Relaxed surfaces of TmNi2In (Pmma)

Miller indices refer to the conventional cell with roughly a = 5.0 Å, b = 4.0 Å, c = 6.9 Å. A slab's termination, or an adsorbate's site, needn't be the most stable one. Unless it was free, the lattice is the bulk crystal's, which may come from another functional.

A (001) slab (4 In, 8 Ni and 4 Tm atoms), relaxed in RPBE:
16
Lattice="4.0278 0 0 0 5.1327 0 0 0 27.416" pbc="T T F"
In 0 3.85 7.638
Tm 2.014 1.283 8.369
Ni 2.014 3.85 9.385
Ni 0 0.02 10.151
Ni 0 2.547 10.151
Ni 2.014 1.283 10.993
Tm 2.014 3.85 12.017
In 0 1.283 12.723
In 0 3.85 14.693
Tm 2.014 1.283 15.399
Ni 2.014 3.85 16.423
Ni 0 2.586 17.265
Ni 0 5.113 17.265
Ni 2.014 1.283 18.031
Tm 2.014 3.85 19.047
In 0 1.283 19.778

A (001) slab with H added as an adsorbate (1 H, 8 In, 16 Ni and 8 Tm atoms), relaxed in RPBE with the first 20 atoms held:
33
Lattice="4.0278 5.1327 0 -4.0278 5.1327 0 0 0 27.416" pbc="T T F"
In 0 3.85 6.388
In 0 8.982 6.388
Tm -2.014 6.416 7.119
Tm 2.014 6.416 7.119
Ni -2.014 3.85 8.135
Ni 2.014 3.85 8.135
Ni 0 0.02 8.901
Ni 0 2.547 8.901
Ni 0 5.152 8.901
Ni 0 7.679 8.901
Ni -2.014 6.416 9.743
Ni 2.014 6.416 9.743
Tm -2.014 3.85 10.767
Tm 2.014 3.85 10.767
In 0 1.283 11.473
In 0 6.416 11.473
In 0 3.85 13.443
In 0 8.982 13.443
Tm -2.014 6.416 14.149
Tm 2.014 6.416 14.149
Ni -2.012 3.851 15.202
Ni 2.012 3.851 15.202
Ni 0 2.593 15.998
Ni 0 5.11 15.976
Ni 0 7.678 15.964
Ni 0 10.254 16.006
Ni -2.009 6.395 16.792
Ni 2.009 6.395 16.792
Tm -2.203 3.823 17.867
Tm 2.203 3.823 17.867
In 0 1.468 18.499
In 0 6.213 18.536
H 0 8.531 19.081

A (001) slab with H added as an adsorbate (1 H, 8 In, 16 Ni and 8 Tm atoms), relaxed in RPBE with the first 20 atoms held:
33
Lattice="4.0278 5.1327 0 -4.0278 5.1327 0 0 0 27.416" pbc="T T F"
In 0 3.85 6.388
In 0 8.982 6.388
Tm -2.014 6.416 7.119
Tm 2.014 6.416 7.119
Ni -2.014 3.85 8.135
Ni 2.014 3.85 8.135
Ni 0 0.02 8.901
Ni 0 2.547 8.901
Ni 0 5.152 8.901
Ni 0 7.679 8.901
Ni -2.014 6.416 9.743
Ni 2.014 6.416 9.743
Tm -2.014 3.85 10.767
Tm 2.014 3.85 10.767
In 0 1.283 11.473
In 0 6.416 11.473
In 0 3.85 13.443
In 0 8.982 13.443
Tm -2.014 6.416 14.149
Tm 2.014 6.416 14.149
Ni 2.014 3.84 15.17
Ni -2.014 3.861 15.179
Ni -0.002 2.579 16.006
Ni 0.006 5.109 16.009
Ni 0.002 7.711 16.006
Ni -0.006 10.242 16.009
Ni -2.014 6.41 16.701
Ni 2.014 6.405 16.882
Tm -2.014 3.8 17.809
Tm 2.014 3.879 17.794
H 2.014 6.642 18.496
In 0.16 1.26 18.568
In -0.16 6.392 18.568

A (001) slab with N added as an adsorbate (8 In, 1 N, 16 Ni and 8 Tm atoms), relaxed in RPBE with the first 20 atoms held:
33
Lattice="4.0278 5.1327 0 -4.0278 5.1327 0 0 0 27.416" pbc="T T F"
In 0 3.85 6.388
In 0 8.982 6.388
Tm -2.014 6.416 7.119
Tm 2.014 6.416 7.119
Ni -2.014 3.85 8.135
Ni 2.014 3.85 8.135
Ni 0 0.02 8.901
Ni 0 2.547 8.901
Ni 0 5.152 8.901
Ni 0 7.679 8.901
Ni -2.014 6.416 9.743
Ni 2.014 6.416 9.743
Tm -2.014 3.85 10.767
Tm 2.014 3.85 10.767
In 0 1.283 11.473
In 0 6.416 11.473
In 0 3.85 13.443
In 0 8.982 13.443
Tm -2.014 6.416 14.149
Tm 2.014 6.416 14.149
Ni -2.025 3.85 15.234
Ni 2.025 3.85 15.234
Ni 0 2.546 15.922
Ni 0 5.143 15.918
Ni 0 0.004 15.968
Ni 0 7.685 15.967
Ni -2.015 6.401 16.781
Ni 2.015 6.401 16.781
Tm -1.999 3.835 17.971
Tm 1.999 3.835 17.971
In 0 1.371 18.545
In 0 6.321 18.538
N 0 3.83 18.74
